Relaxed point defects in GaIn4As5 (C2)

Each is one defect in a periodic cell, named by the atoms that it adds and removes. Nearby atoms may have rearranged, and its site needn't be the most stable one. Unless it was free, the lattice is the bulk crystal's, which may come from another functional.

One As vacancy (As29Ga6In24, charge +3), relaxed in r2SCAN:
59
Lattice="6.7152 -9.0262 0.0139 6.7152 9.0262 0.0139 0.0045 0 13.4916" pbc="T T T"
As 6.713 -2.787 0.018
As 6.714 3.234 0.013
Ga 2.028 1.51 0.597
Ga 8.72 4.549 0.641
Ga 8.737 -1.483 0.653
As 10.65 -2.971 1.198
As 3.952 0.047 1.173
As 10.644 3.067 1.192
In 6.005 -4.512 1.881
In 6.038 1.512 1.894
In 6.025 7.501 1.894
As 8.083 -6.04 2.498
As 8.055 -0.072 2.553
As 8.071 5.954 2.563
In 3.361 -1.504 3.217
In 10.033 1.52 3.209
In 3.389 4.503 3.243
As 5.415 -3.011 3.962
As 11.993 -0.057 3.999
As 5.37 2.973 3.975
In 7.507 -7.844 4.246
In 7.38 4.501 4.647
In 7.391 -1.44 4.697
As 9.377 -3.039 5.325
As 2.722 -0.068 5.381
As 9.394 2.92 5.353
In 4.327 -4.238 5.93
In 4.707 1.531 6.029
In 11.447 -1.554 6.084
As 6.714 0.014 6.758
As 6.718 5.937 6.759
In 1.99 -1.556 7.437
In 8.725 1.528 7.483
In 9.117 -4.227 7.597
As 10.718 -0.058 8.136
As 4.058 -3.042 8.197
As 4.04 2.917 8.165
In 6.045 -1.439 8.819
In 6.054 4.499 8.868
In 5.93 -7.832 9.268
As 1.436 -0.052 9.516
As 8.063 2.97 9.541
As 8.025 -2.996 9.564
In 10.082 -1.494 10.301
In 3.402 1.518 10.309
In 10.043 4.5 10.274
As 5.352 -6.037 11.021
As 5.376 -0.073 10.967
As 5.36 5.952 10.954
In 7.429 -4.505 11.638
In 7.393 1.513 11.621
In 7.405 7.503 11.619
As 2.779 -2.97 12.315
As 9.479 0.052 12.346
As 2.786 3.066 12.325
Ga 4.694 -1.488 12.865
Ga 11.405 1.513 12.92
Ga 4.712 4.545 12.874
As 6.717 -8.82 13.504

One As vacancy (As29Ga6In24, charge -3), relaxed in r2SCAN:
59
Lattice="6.7152 -9.0262 0.0139 6.7152 9.0262 0.0139 0.0045 0 13.4916" pbc="T T T"
As 6.712 -2.799 0.017
Ga 8.736 -1.474 0.644
Ga 2.045 1.559 0.623
Ga 8.733 4.561 0.652
As 10.687 -2.932 1.222
As 3.948 0.018 1.231
As 10.637 3.047 1.247
In 6.036 1.509 1.949
In 6.026 -4.476 1.969
In 6.046 7.622 1.995
As 8.054 -6.083 2.54
As 8.043 -0.128 2.596
As 8.061 5.973 2.577
In 10.012 -4.482 3.281
In 10.042 1.448 3.331
In 3.36 -1.508 3.389
As 5.314 2.98 4.005
As 12.157 0.081 4.117
As 5.288 -3.205 4.171
In 7.355 -1.657 4.702
In 7.335 4.521 4.685
In 7.272 -6.954 5.002
As 2.541 0.094 5.342
As 9.304 2.948 5.356
As 9.351 -3.184 5.489
In 11.327 -1.505 6.092
In 4.687 1.43 6.083
In 4.948 -5.15 6.228
As 6.717 -0.101 6.761
As 6.72 6.043 6.753
In 8.463 -5.14 7.341
In 2.088 -1.471 7.433
In 8.75 1.426 7.43
As 4.059 -3.154 8.035
As 4.133 2.964 8.147
As 10.906 0.099 8.165
In 6.136 -6.9 8.509
In 6.067 -1.648 8.824
In 6.112 4.521 8.824
As 8.158 -3.164 9.361
As 1.258 0.137 9.388
As 8.127 2.976 9.511
In 10.092 -1.488 10.142
In 3.414 -4.462 10.236
In 3.4 1.467 10.177
As 5.388 -0.119 10.927
As 5.382 5.977 10.934
As 5.381 -6.057 10.975
In 7.422 -4.457 11.549
In 7.387 7.642 11.505
In 7.404 1.511 11.566
As 2.739 -2.92 12.294
As 9.494 0.023 12.294
As 2.801 3.048 12.264
Ga 4.699 -1.467 12.876
Ga 11.401 1.563 12.89
Ga 4.704 4.559 12.862
As 6.721 -8.788 13.504
As 6.721 3.21 13.504

One As vacancy (As29Ga6In24, charge +1), relaxed in r2SCAN:
59
Lattice="6.7152 -9.0262 0.0139 6.7152 9.0262 0.0139 0.0045 0 13.4916" pbc="T T T"
As 6.72 -8.811 0.015
As 6.712 -2.759 0.029
As 6.71 3.233 0.017
Ga 2.037 1.521 0.628
Ga 8.732 4.558 0.629
Ga 8.74 -1.446 0.656
As 10.646 -2.967 1.227
As 3.957 0.034 1.229
As 10.672 3.069 1.173
In 6.019 -4.466 1.931
In 6.032 1.533 1.935
In 6.033 7.511 1.909
As 8.093 -6.034 2.536
As 8.072 -0.039 2.574
As 8.085 5.948 2.568
In 3.375 -1.548 3.293
In 10.05 1.557 3.271
In 3.394 4.537 3.329
As 11.966 -0.104 4.037
As 5.428 2.997 4.039
As 5.403 -3.085 4.084
In 7.451 -7.799 4.344
In 7.405 -1.496 4.676
In 7.498 4.502 4.701
As 2.728 -0.043 5.389
As 9.603 3.026 5.423
As 9.291 -3.152 5.465
In 4.714 1.553 6.117
In 5.072 -4.64 6.245
In 11.347 -1.611 6.158
As 6.716 -0.015 6.771
As 6.714 5.948 6.764
In 8.201 -4.759 7.386
In 2.03 -1.572 7.419
In 8.739 1.525 7.415
As 10.805 0.049 8.132
As 3.813 3.02 8.107
As 4.087 -3.068 8.151
In 6.117 -7.424 8.838
In 5.925 4.49 8.821
In 6.064 -1.491 8.883
As 8.092 -3.046 9.459
As 1.392 -0.01 9.451
As 8.008 2.996 9.483
In 10.118 -1.476 10.216
In 3.391 1.525 10.234
In 10.039 4.53 10.24
As 5.362 -6.031 10.953
As 5.37 -0.04 10.971
As 5.354 5.955 10.951
In 7.403 -4.434 11.594
In 7.4 1.544 11.586
In 7.376 7.557 11.567
As 2.759 -2.936 12.291
As 9.481 0.049 12.302
As 2.759 3.064 12.31
Ga 4.685 -1.454 12.872
Ga 11.416 1.515 12.866
Ga 4.688 4.543 12.879

One As vacancy (As29Ga6In24, charge -1), relaxed in r2SCAN:
59
Lattice="6.7152 -9.0262 0.0139 6.7152 9.0262 0.0139 0.0045 0 13.4916" pbc="T T T"
As 6.716 -8.817 0.014
As 6.714 -2.759 0.016
As 6.717 3.215 0.013
Ga 8.752 -1.474 0.643
Ga 1.999 1.562 0.641
Ga 8.76 4.539 0.636
As 10.643 -2.986 1.249
As 3.918 0.057 1.203
As 10.679 3.051 1.223
In 6.029 -4.429 1.934
In 6.017 1.516 1.936
In 6.02 7.537 1.934
As 8.016 -6.072 2.587
As 8.023 -0.113 2.569
As 8.059 5.958 2.556
In 3.227 -1.382 3.342
In 10.011 1.447 3.261
In 10.008 -4.513 3.357
As 5.269 -2.993 4.02
As 5.351 2.983 4.02
As 11.979 -0.113 4.06
In 7.374 -1.58 4.709
In 7.393 4.509 4.681
In 6.957 -7.191 4.805
As 9.408 2.95 5.34
As 2.455 0.176 5.387
As 9.233 -3.258 5.573
In 5.061 -4.955 5.826
In 4.653 1.489 6.089
In 11.285 -1.595 6.169
As 6.714 -0.029 6.76
As 6.719 5.991 6.759
In 2.139 -1.581 7.358
In 8.779 1.48 7.435
In 8.372 -4.923 7.696
As 4.191 -3.257 7.936
As 10.983 0.18 8.13
As 4.021 2.967 8.176
In 6.462 -7.16 8.705
In 6.051 -1.58 8.811
In 6.048 4.509 8.836
As 1.441 -0.082 9.449
As 8.17 -2.966 9.505
As 8.086 2.981 9.502
In 3.428 -4.504 10.157
In 10.213 -1.374 10.184
In 3.425 1.463 10.252
As 5.421 -6.061 10.936
As 5.403 -0.109 10.948
As 5.379 5.966 10.958
In 7.414 -4.416 11.584
In 7.416 1.514 11.579
In 7.417 7.548 11.577
As 2.791 -2.98 12.265
As 9.516 0.059 12.319
As 2.758 3.059 12.292
Ga 4.682 -1.47 12.877
Ga 11.441 1.558 12.877
Ga 4.682 4.539 12.878

One As vacancy (As29Ga6In24, charge +2, atomic moments summing to 0.4 μB), relaxed in r2SCAN:
59
Lattice="6.7152 -9.0262 0.0139 6.7152 9.0262 0.0139 0.0045 0 13.4916" pbc="T T T"
As 6.713 -8.816 0.014
As 6.713 -2.782 0.019
Ga 8.741 -1.476 0.649
Ga 2.025 1.506 0.633
Ga 8.727 4.55 0.635
As 10.662 -2.961 1.21
As 3.954 0.038 1.202
As 10.656 3.061 1.177
In 6.009 -4.49 1.902
In 6.036 1.522 1.911
In 6.038 7.526 1.918
As 8.074 -6.037 2.531
As 8.053 -0.069 2.553
As 8.07 5.95 2.564
In 10.031 1.522 3.228
In 3.339 -1.508 3.259
In 3.388 4.511 3.257
As 5.387 -3.04 4.011
As 11.983 -0.059 4.03
As 5.389 2.981 4.002
In 7.437 -7.727 4.408
In 7.385 -1.476 4.679
In 7.414 4.516 4.672
As 9.354 -3.077 5.354
As 2.706 -0.044 5.388
As 9.431 2.943 5.368
In 4.625 -4.461 6.057
In 11.394 -1.567 6.118
In 4.713 1.519 6.058
As 6.711 -0.019 6.76
As 6.715 5.96 6.76
In 2.023 -1.562 7.428
In 8.819 -4.446 7.512
In 8.721 1.507 7.456
As 10.753 -0.011 8.136
As 4.068 -3.063 8.186
As 4.002 2.931 8.159
In 6.05 -1.474 8.847
In 6.022 4.506 8.846
In 6.035 -7.586 8.967
As 8.062 -3.008 9.539
As 1.407 -0.026 9.478
As 8.049 2.978 9.516
In 10.12 -1.479 10.262
In 3.391 1.504 10.291
In 10.053 4.506 10.271
As 5.366 -6.046 10.975
As 5.375 -0.069 10.973
As 5.364 5.949 10.952
In 7.415 -4.489 11.621
In 7.397 1.523 11.602
In 7.387 7.539 11.586
As 2.762 -2.953 12.303
As 9.479 0.046 12.324
As 2.774 3.058 12.334
Ga 4.689 -1.481 12.872
Ga 11.412 1.509 12.881
Ga 4.705 4.544 12.876
As 6.718 3.231 13.504

One As vacancy (As29Ga6In24, charge -2, atomic moments summing to 0.6 μB), relaxed in r2SCAN:
59
Lattice="6.7152 -9.0262 0.0139 6.7152 9.0262 0.0139 0.0045 0 13.4916" pbc="T T T"
As 6.71 -8.829 0.014
As 6.715 -2.769 0.015
Ga 8.744 -1.462 0.642
Ga 8.767 4.534 0.648
Ga 1.988 1.565 0.659
As 10.624 -2.995 1.242
As 3.92 0.062 1.201
As 10.693 3.05 1.221
In 6.015 1.526 1.944
In 6.007 7.517 1.932
In 6.059 -4.451 1.953
As 8.043 -0.074 2.569
As 8.06 5.949 2.561
As 8.003 -6.136 2.653
In 9.99 -4.53 3.349
In 3.253 -1.406 3.326
In 10.04 1.481 3.292
As 5.288 -2.983 4.004
As 11.99 -0.121 4.043
As 5.366 2.994 4.033
In 7.378 -1.555 4.686
In 7.444 4.49 4.707
In 6.975 -7.28 4.975
As 2.5 0.12 5.381
As 9.546 3.025 5.378
As 9.24 -3.23 5.541
In 5.275 -4.848 5.946
In 11.285 -1.597 6.135
In 4.642 1.5 6.108
As 6.723 -0.005 6.756
As 6.713 5.99 6.759
In 2.135 -1.583 7.385
In 8.799 1.505 7.408
In 8.156 -4.852 7.59
As 4.178 -3.213 7.974
As 10.949 0.133 8.13
As 3.89 3.027 8.134
In 6.466 -7.261 8.569
In 6.054 -1.549 8.827
In 5.993 4.488 8.812
As 8.152 -2.97 9.508
As 1.437 -0.112 9.481
As 8.07 2.992 9.485
In 3.437 -4.514 10.163
In 10.188 -1.395 10.186
In 3.399 1.487 10.222
As 5.43 -6.113 10.868
As 5.392 -0.073 10.947
As 5.369 5.952 10.953
In 7.387 -4.435 11.565
In 7.419 1.527 11.573
In 7.42 7.52 11.592
As 2.804 -2.993 12.276
As 9.515 0.063 12.313
As 2.739 3.054 12.291
Ga 4.69 -1.46 12.874
Ga 11.446 1.567 12.853
Ga 4.664 4.536 12.87
As 6.718 3.221 13.504

One As vacancy (As29Ga6In24, charge -4, atomic moments summing to 0.6 μB), relaxed in r2SCAN:
59
Lattice="6.7152 -9.0262 0.0139 6.7152 9.0262 0.0139 0.0045 0 13.4916" pbc="T T T"
As 6.716 -8.795 0.018
Ga 8.732 -1.467 0.644
Ga 2.027 1.585 0.632
Ga 8.738 4.556 0.669
As 10.674 -2.943 1.209
As 3.935 0.038 1.212
As 10.647 3.049 1.26
In 6.045 -4.475 1.983
In 6.026 1.515 1.951
In 6.03 7.61 1.996
As 8.041 -6.113 2.595
As 8.045 -0.102 2.592
As 8.056 5.971 2.586
In 10.001 -4.483 3.278
In 3.373 -1.5 3.357
In 10.043 1.471 3.352
As 5.317 2.986 4.011
As 5.292 -3.164 4.142
As 12.161 0.088 4.098
In 7.36 -1.635 4.689
In 7.362 4.503 4.705
In 7.262 -7.024 5.103
As 2.559 0.06 5.339
As 9.385 2.996 5.389
As 9.37 -3.143 5.462
In 11.34 -1.486 6.073
In 4.671 1.441 6.098
In 5.095 -5.072 6.254
As 6.719 -0.081 6.759
As 6.716 6.042 6.756
In 8.332 -5.063 7.269
In 2.092 -1.483 7.446
In 8.764 1.438 7.421
As 4.062 -3.146 8.051
As 4.045 3.01 8.121
As 10.872 0.052 8.182
In 6.163 -7.024 8.419
In 6.07 -1.637 8.825
In 6.076 4.502 8.812
As 8.14 -3.167 9.376
As 1.271 0.089 9.423
As 8.118 2.982 9.506
In 3.434 -4.482 10.237
In 10.063 -1.51 10.165
In 3.393 1.477 10.157
As 5.394 -6.112 10.927
As 5.387 -0.104 10.922
As 5.381 5.969 10.935
In 7.395 -4.475 11.54
In 7.404 7.611 11.527
In 7.409 1.513 11.565
As 2.757 -2.946 12.305
As 9.5 0.032 12.304
As 2.79 3.049 12.255
Ga 4.702 -1.462 12.874
Ga 11.411 1.578 12.887
Ga 4.698 4.555 12.851
As 6.717 -2.803 13.504
As 6.721 3.21 13.504

One Ga vacancy (As30Ga5In24, charge -3), loosely relaxed in r2SCAN:
59
Lattice="6.7152 -9.0262 0.0139 6.7152 9.0262 0.0139 0.0045 0 13.4916" pbc="T T T"
As 6.726 -2.847 0.021
As 6.693 3.226 0.024
As 6.82 -8.665 0.104
Ga 8.732 4.537 0.65
Ga 8.735 -1.519 0.654
As 3.797 0.154 1.106
As 10.667 -2.987 1.214
As 10.674 3.061 1.207
In 6.018 7.585 1.835
In 5.954 1.438 1.889
In 6.146 -4.583 1.981
As 8.135 -6.283 2.31
As 8.061 -0.07 2.563
As 8.06 5.979 2.553
In 9.935 -4.597 3.224
In 3.396 -1.446 3.151
In 10.07 1.501 3.26
As 5.345 -3.047 3.996
As 12.091 -0.018 4.013
As 5.338 2.987 3.975
In 7.417 -7.428 4.565
In 7.367 4.52 4.638
In 7.384 -1.529 4.67
As 9.412 -3.062 5.348
As 2.667 -0.038 5.316
As 9.39 2.98 5.359
In 4.673 1.501 6.042
In 4.702 -4.518 6.078
In 11.413 -1.503 6.064
As 6.723 -6.059 6.754
As 6.712 -0.027 6.755
As 6.728 5.998 6.752
In 8.745 -4.516 7.448
In 2.034 -1.475 7.433
In 8.742 1.501 7.447
As 4.031 -3.042 8.161
As 10.757 -0.035 8.167
As 4.04 2.961 8.159
In 6.05 4.519 8.839
In 6.07 -7.522 8.869
In 6.049 -1.496 8.862
As 8.07 -3.046 9.526
As 1.392 -0.015 9.533
As 8.087 2.987 9.524
In 3.395 -4.504 10.282
In 10.091 -1.516 10.263
In 3.362 1.595 10.352
As 5.384 -6.088 10.986
As 5.347 -0.08 10.974
As 5.401 5.972 10.951
In 7.526 -4.576 11.637
In 7.371 1.516 11.608
In 7.367 7.628 11.705
As 2.769 -2.942 12.322
As 9.456 0.03 12.323
As 2.763 2.93 12.534
Ga 4.622 4.514 12.803
Ga 11.443 1.449 12.918
Ga 4.719 -1.457 12.986

One In vacancy (As30Ga6In23, charge -3), loosely relaxed in r2SCAN:
59
Lattice="6.7152 -9.0262 0.0139 6.7152 9.0262 0.0139 0.0045 0 13.4916" pbc="T T T"
As 6.714 -8.822 0.035
As 6.708 -2.81 0.041
As 6.712 3.217 0.027
Ga 8.742 -1.486 0.655
Ga 1.99 1.614 0.727
Ga 8.745 4.542 0.685
As 10.661 -2.972 1.247
As 3.926 0.043 1.235
As 10.67 3.041 1.228
In 6.126 -4.577 1.979
In 6.029 1.512 1.965
In 5.983 7.615 2.065
As 8.095 -0.066 2.582
As 8.055 5.976 2.576
As 7.96 -6.304 2.797
In 9.923 -4.61 3.245
In 10.199 1.406 3.327
In 3.295 -1.424 3.413
As 5.317 -3.048 4.011
As 5.324 2.984 4.028
As 12.411 0.216 4.128
In 7.381 -1.558 4.678
In 7.378 4.498 4.679
As 2.325 0.208 5.252
As 9.42 2.975 5.35
As 9.423 -3.062 5.369
In 11.442 -1.438 5.935
In 4.546 1.384 6.02
In 4.833 -4.633 6.107
As 6.83 -6.294 6.487
As 6.688 -0.022 6.741
As 6.718 6.016 6.749
In 2.079 -1.439 7.288
In 8.64 -4.621 7.392
In 8.75 1.486 7.416
As 4.033 -3.056 8.107
As 10.774 -0.043 8.13
As 4.03 2.957 8.127
In 6.093 -7.455 8.72
In 6.05 -1.528 8.822
In 6.04 4.506 8.797
As 8.089 -3.059 9.483
As 1.361 -0.044 9.465
As 8.081 2.983 9.501
In 3.387 -4.493 10.228
In 10.097 -1.5 10.214
In 3.357 1.507 10.227
As 5.38 -6.094 10.917
As 5.378 5.948 10.941
As 5.364 -0.077 10.955
In 7.397 -4.486 11.59
In 7.397 1.521 11.588
In 7.402 7.563 11.589
As 2.77 -2.966 12.318
As 9.489 0.035 12.308
As 2.77 3.053 12.318
Ga 4.694 -1.462 12.909
Ga 11.427 1.54 12.882
Ga 4.693 4.561 12.876

One interstitial As atom (As31Ga6In24, charge +1), relaxed in r2SCAN:
61
Lattice="6.7152 -9.0262 0.0139 6.7152 9.0262 0.0139 0.0045 0 13.4916" pbc="T T T"
Ga 8.682 4.456 0.455
Ga 8.691 -1.498 0.576
Ga 1.99 1.519 0.564
As 3.863 -0.03 1.145
As 10.596 3.038 1.119
As 10.586 -2.956 1.204
In 5.947 7.666 1.728
In 5.942 -4.496 1.841
In 6.008 1.411 1.763
As 7.994 6 2.241
As 7.907 -6.143 2.466
As 8.023 -0.113 2.511
In 9.849 -4.574 3.181
In 10.003 1.481 3.169
In 3.306 -1.566 3.259
As 6.21 5.214 3.73
As 5.244 2.938 3.766
As 5.336 -3.074 3.969
As 12.044 -0.034 3.951
In 7.348 -7.54 4.632
In 7.377 -1.545 4.637
As 9.381 -3.103 5.32
As 2.728 0.037 5.28
As 9.57 2.819 5.435
In 7.736 4.547 5.638
In 11.458 -1.631 5.965
In 4.793 1.557 6.04
In 4.801 -4.546 6.072
As 6.782 -6.084 6.747
As 6.746 -0.051 6.716
As 6.736 6.239 7.267
In 8.773 -4.53 7.438
In 2.191 -1.314 7.476
In 8.81 1.359 7.5
As 4.063 -3.031 8.084
As 10.818 -0.154 8.119
As 4.087 2.997 8.128
In 6.044 -7.558 8.799
In 6.076 -1.527 8.807
In 6.037 4.463 9.061
As 8.09 -3.054 9.49
As 1.413 0.07 9.532
As 8.11 2.939 9.478
In 3.373 -4.499 10.149
In 10.099 -1.534 10.231
In 3.422 1.562 10.245
As 5.339 -6.073 10.865
As 5.359 -0.086 10.903
As 5.335 5.954 11.063
In 7.37 -4.52 11.546
In 7.395 1.472 11.526
In 7.403 7.532 11.521
As 2.753 -2.985 12.204
As 9.468 0.024 12.272
As 2.754 3.07 12.294
Ga 4.66 -1.501 12.798
Ga 11.361 1.558 12.773
Ga 4.628 4.546 12.918
As 6.687 -8.741 13.341
As 6.671 -2.808 13.44
As 6.649 3.17 13.408

One interstitial As atom (As31Ga6In24, charge -1), loosely relaxed in r2SCAN:
61
Lattice="6.7152 -9.0262 0.0139 6.7152 9.0262 0.0139 0.0045 0 13.4916" pbc="T T T"
As 6.681 -8.881 0.035
As 6.689 -2.744 0.036
Ga 9.099 4.553 0.582
Ga 8.612 -1.341 0.725
Ga 1.941 1.487 0.683
As 5.952 3.757 1.004
As 3.822 -0.043 1.233
As 10.43 -2.832 1.29
As 10.861 3.012 1.26
In 5.986 7.439 1.915
In 6.148 -4.47 1.981
In 5.77 1.449 2.083
As 8.037 5.824 2.512
As 8.108 -6.104 2.626
As 7.951 0.069 2.601
In 3.246 -1.609 3.299
In 10.077 1.499 3.269
In 3.373 4.525 3.318
As 5.357 -3.022 4.027
As 12.053 -0.083 4.021
As 5.265 2.942 4.224
In 7.354 -7.563 4.699
In 7.354 -1.459 4.685
In 7.353 4.449 4.683
As 9.441 2.993 5.326
As 9.343 -3.02 5.401
As 2.643 -0.084 5.383
In 4.715 -4.509 6.1
In 11.399 -1.543 6.113
In 4.591 1.464 6.233
As 6.697 -6.082 6.787
As 6.693 -0.007 6.784
As 6.683 5.932 6.787
In 8.774 1.488 7.351
In 8.681 -4.504 7.469
In 1.971 -1.548 7.457
As 4.039 -3.013 8.159
As 10.724 -0.071 8.182
As 3.944 2.987 8.253
In 6.029 -7.57 8.869
In 6.036 -1.458 8.88
In 6.026 4.451 8.893
As 8.113 2.958 9.37
As 8.025 -3.023 9.544
As 1.324 -0.09 9.553
In 10.03 4.537 10.235
In 10.126 -1.593 10.266
In 3.299 1.498 10.304
As 5.273 -6.107 10.941
As 5.422 0.066 10.962
As 5.325 5.834 11.055
In 7.593 1.459 11.505
In 7.238 -4.477 11.585
In 7.393 7.428 11.656
As 2.951 -2.84 12.276
As 9.546 -0.035 12.335
As 2.517 3.008 12.317
As 7.399 3.762 12.596
Ga 4.768 -1.344 12.84
Ga 11.425 1.492 12.887
Ga 4.278 4.558 12.986

One interstitial As atom (As31Ga6In24, charge -3), loosely relaxed in r2SCAN:
61
Lattice="6.7152 -9.0262 0.0139 6.7152 9.0262 0.0139 0.0045 0 13.4916" pbc="T T T"
As 6.642 -8.808 0.087
As 6.671 -2.791 0.059
Ga 8.685 4.567 0.636
Ga 8.717 -1.463 0.691
Ga 1.951 1.526 0.696
As 3.947 0.119 1.087
As 10.591 3.049 1.211
As 10.673 -2.906 1.268
In 6.02 1.636 1.806
In 5.999 -4.554 1.959
In 6.1 7.551 2.092
As 8.31 6.115 2.479
As 7.946 -0.072 2.568
As 8.051 -6.107 2.652
In 9.962 1.459 3.266
In 3.364 4.485 3.259
In 3.881 -1.005 3.499
As 5.52 3.163 3.876
As 5.425 -3.083 4.029
As 12.032 0.115 4.078
In 7.467 4.794 4.612
In 7.508 -1.629 4.719
As 1.632 -0.99 4.802
In 7.607 -7.499 4.882
In 4.993 0.933 5.168
As 9.323 3.031 5.31
As 9.517 -3.118 5.428
In 4.602 -4.501 6.06
In 11.512 -1.515 6.082
As 6.886 -0.042 6.733
As 3.003 1.289 6.746
As 6.61 -5.963 6.822
As 6.784 6.007 6.897
In 2.159 -1.262 7.395
In 8.843 1.529 7.409
In 8.649 -4.454 7.546
As 4.003 -2.979 8.124
As 10.802 -0.027 8.176
As 3.833 2.976 8.355
In 6.005 -1.419 8.775
In 5.981 4.423 8.787
In 6.073 -7.504 8.886
As 8.08 2.971 9.475
As 8.007 -2.921 9.574
As 1.286 -0.07 9.636
In 3.337 -4.462 10.204
In 10.097 -1.475 10.261
In 3.225 1.52 10.423
As 5.309 -0.039 10.926
As 5.312 5.898 10.949
As 5.32 -6.052 10.972
In 7.384 1.497 11.526
In 7.344 -4.449 11.609
In 7.306 7.506 11.686
As 2.749 -2.959 12.284
As 9.461 0.047 12.338
As 2.681 3.112 12.43
Ga 4.667 -1.463 12.84
Ga 11.379 1.554 12.909
Ga 4.644 4.585 12.913
As 6.72 3.264 13.364

One interstitial As atom (As31Ga6In24, charge +2, atomic moments summing to 0.5 μB), loosely relaxed in r2SCAN:
61
Lattice="6.7152 -9.0262 0.0139 6.7152 9.0262 0.0139 0.0045 0 13.4916" pbc="T T T"
As 6.706 -2.79 0.015
Ga 8.722 -1.473 0.632
Ga 1.999 1.544 0.637
Ga 8.737 4.545 0.608
As 10.646 -2.944 1.188
As 3.918 0.05 1.174
As 10.646 3.074 1.191
In 6.072 1.435 1.806
In 6.017 -4.492 1.912
In 5.993 7.571 1.902
As 8.047 5.996 2.475
As 8.041 -6.076 2.554
As 8.074 -0.078 2.562
In 10.012 -4.486 3.22
In 3.347 -1.519 3.215
In 10.047 1.524 3.234
As 5.341 -3.027 3.987
As 12.045 0.003 3.99
As 5.338 2.956 3.953
In 7.547 4.535 4.567
In 7.337 -7.491 4.653
In 7.38 -1.527 4.653
As 2.565 -0.106 5.3
As 9.403 -3.046 5.365
As 9.43 2.954 5.365
In 4.696 -4.505 6.043
In 4.653 1.24 6.036
In 11.363 -1.414 6.072
As 5.121 4.143 6.23
As 6.691 -6.043 6.742
As 6.752 -0.077 6.769
As 6.728 6.066 6.763
In 8.706 1.53 7.448
In 8.67 -4.507 7.459
In 2.156 -1.464 7.51
As 4.069 -3.079 8.16
As 10.713 0 8.175
As 3.988 2.921 8.179
In 6.009 -7.49 8.825
In 6.068 -1.533 8.854
In 6.095 4.532 9.021
As 8.091 -3.037 9.541
As 1.321 0.003 9.495
As 8.097 2.98 9.542
In 3.39 -4.505 10.264
In 10.061 -1.461 10.259
In 3.35 1.413 10.391
As 5.367 -6.085 10.958
As 5.398 -0.096 10.963
As 5.335 6.02 11.009
In 7.375 -4.494 11.6
In 7.396 1.517 11.613
In 7.403 7.566 11.612
As 2.763 -2.948 12.291
As 9.476 0.057 12.334
As 2.754 3.078 12.331
Ga 4.693 -1.49 12.874
Ga 11.394 1.546 12.881
Ga 4.682 4.549 12.878
As 6.701 -8.784 13.501
As 6.704 3.246 13.495

One interstitial As atom (As31Ga6In24, charge -2, atomic moments summing to 0.5 μB), loosely relaxed in r2SCAN:
61
Lattice="6.7152 -9.0262 0.0139 6.7152 9.0262 0.0139 0.0045 0 13.4916" pbc="T T T"
As 6.661 -8.797 0.092
As 6.694 -2.787 0.05
Ga 8.721 4.558 0.624
Ga 8.746 -1.469 0.672
Ga 1.968 1.542 0.696
As 3.976 0.124 1.082
As 10.624 3.059 1.212
As 10.696 -2.913 1.279
In 6.066 1.615 1.793
In 6.027 -4.539 1.952
In 6.088 7.586 2.086
As 8.242 6.052 2.497
As 7.985 -0.077 2.552
As 8.061 -6.107 2.654
In 3.659 -1.263 3.307
In 9.959 1.498 3.261
In 3.381 4.467 3.261
As 5.504 3.082 3.88
As 5.453 -3.053 4.022
As 12.005 0.118 4.079
In 7.549 -1.611 4.703
In 7.433 4.737 4.674
In 7.52 -7.484 4.859
As 1.654 -0.955 4.906
In 4.879 0.862 5.169
As 9.344 3.046 5.319
As 9.52 -3.135 5.422
In 4.608 -4.461 6.065
In 11.48 -1.506 6.09
As 6.846 -0.046 6.694
As 2.948 1.302 6.747
As 6.607 -5.938 6.824
As 6.777 6.045 6.896
In 8.802 1.542 7.397
In 2.185 -1.247 7.488
In 8.674 -4.466 7.553
As 4.019 -2.975 8.151
As 10.763 -0.019 8.172
As 3.877 2.974 8.338
In 6.03 -1.421 8.778
In 5.989 4.464 8.803
In 6.037 -7.493 8.87
As 8.078 2.99 9.47
As 8.025 -2.928 9.571
As 1.267 -0.031 9.663
In 3.342 -4.466 10.223
In 10.102 -1.473 10.265
In 3.243 1.54 10.415
As 5.325 -0.025 10.916
As 5.328 -6.049 10.974
As 5.324 5.914 10.964
In 7.399 1.509 11.521
In 7.357 -4.452 11.604
In 7.315 7.513 11.698
As 2.763 -2.944 12.296
As 9.474 0.055 12.334
As 2.701 3.121 12.432
Ga 4.7 -1.458 12.823
Ga 11.391 1.556 12.903
Ga 4.661 4.589 12.921
As 6.739 3.268 13.371

One interstitial Ga atom (As30Ga7In24, charge +3), relaxed in r2SCAN:
61
Lattice="6.7152 -9.0262 0.0139 6.7152 9.0262 0.0139 0.0045 0 13.4916" pbc="T T T"
As 6.714 -2.773 0.016
Ga 8.74 -1.467 0.638
Ga 2.029 1.547 0.623
Ga 8.731 4.557 0.637
As 10.665 -2.947 1.179
As 3.954 0.077 1.184
As 10.657 3.083 1.187
In 6.016 -4.476 1.904
In 6.064 1.524 1.889
In 6.036 7.54 1.875
As 8.079 -6.032 2.517
As 8.071 -0.054 2.538
As 8.049 5.963 2.556
In 10.087 -4.493 3.233
In 3.371 -1.543 3.167
In 10.058 1.521 3.216
As 5.379 3.008 3.943
As 5.384 -3.01 4.011
As 12.039 -0.042 3.966
In 7.326 -7.525 4.517
In 7.416 -1.479 4.641
In 7.423 4.486 4.643
As 9.422 -3.02 5.302
As 9.42 2.938 5.345
As 2.679 -0.007 5.416
In 4.616 -4.472 6.023
In 4.867 1.492 5.975
In 11.409 -1.486 6.051
As 6.669 5.952 6.703
As 6.774 -6.077 6.768
As 6.771 -0.061 6.761
In 8.751 -4.342 7.43
In 2.047 -1.716 7.425
Ga 2.011 1.47 7.409
In 8.76 1.5 7.43
As 10.729 -0.067 8.144
As 3.982 2.924 8.107
As 4.112 -3.096 8.19
In 5.902 -7.512 8.91
In 6.071 -1.482 8.851
In 6.126 4.555 8.852
As 1.4 0.034 9.416
As 8.074 -3.011 9.55
As 8.062 2.946 9.499
In 10.074 -1.471 10.268
In 10.048 4.494 10.271
In 3.453 1.525 10.37
As 5.338 5.955 10.922
As 5.348 -6.053 10.99
As 5.408 -0.079 10.975
In 7.38 -4.477 11.608
In 7.412 1.527 11.615
In 7.366 7.492 11.653
As 2.774 -2.948 12.292
As 9.488 0.055 12.326
As 2.757 3.101 12.33
Ga 4.698 -1.474 12.877
Ga 11.386 1.543 12.884
Ga 4.71 4.552 12.872
As 6.719 -8.773 13.471
As 6.723 3.246 13.492
